Relaxed crystal structures

CaSmAlO4 (I4mm), relaxed in HSE06:
{"group": "I4mm", "cell": {"a": 3.657, "c": 11.992}, "sites": [["Ca", "2a", 0, 0, 0], ["Sm", "2a", 0, 0, 0.2843], ["Al", "2a", 0, 0, 0.6353], ["O", "2a", 0, 0, 0.4759], ["O", "2a", 0, 0, 0.8107], ["O", "4b", 0, 0.5, 0.147]]}

Ca4Sb2O (I4/mmm), relaxed in HSE06:
{"group": "I4/mmm", "cell": {"a": 4.688, "c": 16.3}, "sites": [["Ca", "4c", 0, 0.5, 0], ["Ca", "4e", 0, 0, 0.1653], ["Sb", "4e", 0, 0, 0.3608], ["O", "2a", 0, 0, 0]]}

BaSrCaWO6 (Cm), relaxed in HSE06:
{"group": "Cm", "cell": {"a": 10.107, "b": 5.865, "c": 5.912, "beta": 125.06}, "sites": [["Ba", "2a", 0, 0, 0], ["Sr", "2a", 0.4971, 0, 0.48], ["Ca", "2a", 0.2495, 0, 0.7456], ["W", "2a", 0.7482, 0, 0.2459], ["O", "2a", 0.5244, 0, 0.9365], ["O", "2a", 0.974, 0, 0.532], ["O", "4b", 0.2068, 0.2775, 0.4374], ["O", "4b", 0.2872, 0.2614, 0.0694]]}

BaSrCaWO6 (I-4), relaxed in HSE06:
{"group": "I-4", "cell": {"a": 5.832, "c": 8.414}, "sites": [["Ba", "2c", 0, 0.5, 0.25], ["Sr", "2d", 0, 0.5, 0.75], ["Ca", "2a", 0, 0, 0], ["W", "2b", 0, 0, 0.5], ["O", "4e", 0, 0, 0.2714], ["O", "8g", 0.2221, 0.3258, -0.0109]]}
